Relaxed structures from a DFT study of a single Co adatom on Co(0001) with Ti in a quarter of its top layer

They can include metastable forms and reference structures, such as a clean host or a free molecule. Learned potentials proposed many of the starting structures, and made any amorphous part.

A clean slab (Co60Ti4, net moment 101.7 μB), relaxed in r2SCAN+rVV10 with the first 32 atoms held:
64
Lattice="9.8556 0 0 4.9278 8.5352 0 0 0 21.5" pbc="T T F"
Co 0 0 2
Co 2.464 0 2
Co 4.928 0 2
Co 7.392 0 2
Co 1.232 2.134 2
Co 3.696 2.134 2
Co 6.16 2.134 2
Co 8.624 2.134 2
Co 2.464 4.268 2
Co 4.928 4.268 2
Co 7.392 4.268 2
Co 9.856 4.268 2
Co 3.696 6.401 2
Co 6.16 6.401 2
Co 8.624 6.401 2
Co 11.088 6.401 2
Co 2.464 1.423 4.003
Co 4.928 1.423 4.003
Co 7.392 1.423 4.003
Co 9.856 1.423 4.003
Co 3.696 3.556 4.003
Co 6.16 3.556 4.003
Co 8.624 3.556 4.003
Co 11.088 3.556 4.003
Co 4.928 5.69 4.003
Co 7.392 5.69 4.003
Co 9.856 5.69 4.003
Co 12.319 5.69 4.003
Co 6.16 7.824 4.003
Co 8.624 7.824 4.003
Co 11.088 7.824 4.003
Co 13.551 7.824 4.003
Co 0 0 6.009
Co 4.928 0 6.009
Co 2.464 4.268 6.009
Co 7.392 4.268 6.009
Co 2.464 0.016 6.052
Co 7.392 0.016 6.052
Co 1.246 2.126 6.052
Co 3.682 2.126 6.052
Co 6.174 2.126 6.052
Co 8.61 2.126 6.052
Co 4.928 4.284 6.052
Co 9.856 4.284 6.052
Co 3.71 6.393 6.052
Co 6.146 6.393 6.052
Co 8.638 6.393 6.052
Co 11.074 6.393 6.052
Co 4.928 1.43 7.977
Co 9.856 1.43 7.977
Co 3.702 3.553 7.977
Co 6.154 3.553 7.977
Co 8.63 3.553 7.977
Co 11.081 3.553 7.977
Co 7.392 5.697 7.977
Co 12.32 5.697 7.977
Co 6.166 7.82 7.977
Co 8.617 7.82 7.977
Co 11.094 7.82 7.977
Co 13.545 7.82 7.977
Ti 2.464 1.423 8.49
Ti 7.392 1.423 8.49
Ti 4.928 5.69 8.49
Ti 9.856 5.69 8.49

A clean slab (Co60Ti4, net moment 93.6 μB), relaxed in RPBE with the first 32 atoms held:
64
Lattice="10.0624 0 0 5.0312 8.7143 0 0 0 21.9511" pbc="T T F"
Co 0 0 2.042
Co 2.516 0 2.042
Co 5.031 0 2.042
Co 7.547 0 2.042
Co 1.258 2.179 2.042
Co 3.773 2.179 2.042
Co 6.289 2.179 2.042
Co 8.805 2.179 2.042
Co 2.516 4.357 2.042
Co 5.031 4.357 2.042
Co 7.547 4.357 2.042
Co 10.062 4.357 2.042
Co 3.773 6.536 2.042
Co 6.289 6.536 2.042
Co 8.805 6.536 2.042
Co 11.32 6.536 2.042
Co 2.516 1.452 4.087
Co 5.031 1.452 4.087
Co 7.547 1.452 4.087
Co 10.062 1.452 4.087
Co 3.773 3.631 4.087
Co 6.289 3.631 4.087
Co 8.805 3.631 4.087
Co 11.32 3.631 4.087
Co 5.031 5.809 4.087
Co 7.547 5.809 4.087
Co 10.062 5.809 4.087
Co 12.578 5.809 4.087
Co 6.289 7.988 4.087
Co 8.805 7.988 4.087
Co 11.32 7.988 4.087
Co 13.836 7.988 4.087
Co 2.516 0.001 6.149
Co 7.547 0.001 6.149
Co 1.259 2.178 6.149
Co 3.772 2.178 6.149
Co 6.29 2.178 6.149
Co 8.804 2.178 6.149
Co 5.031 4.358 6.149
Co 10.062 4.358 6.149
Co 3.774 6.535 6.149
Co 6.288 6.535 6.149
Co 8.806 6.535 6.149
Co 11.319 6.535 6.149
Co 0 0 6.167
Co 5.031 0 6.167
Co 2.516 4.357 6.167
Co 7.547 4.357 6.167
Co 5.031 1.452 8.124
Co 10.062 1.452 8.124
Co 3.773 3.631 8.124
Co 6.29 3.631 8.124
Co 8.804 3.631 8.124
Co 11.321 3.631 8.124
Co 7.547 5.809 8.124
Co 12.578 5.809 8.124
Co 6.288 7.988 8.124
Co 8.805 7.988 8.124
Co 11.32 7.988 8.124
Co 13.836 7.988 8.124
Ti 2.516 1.452 8.4
Ti 7.547 1.452 8.4
Ti 5.031 5.809 8.4
Ti 10.062 5.809 8.4
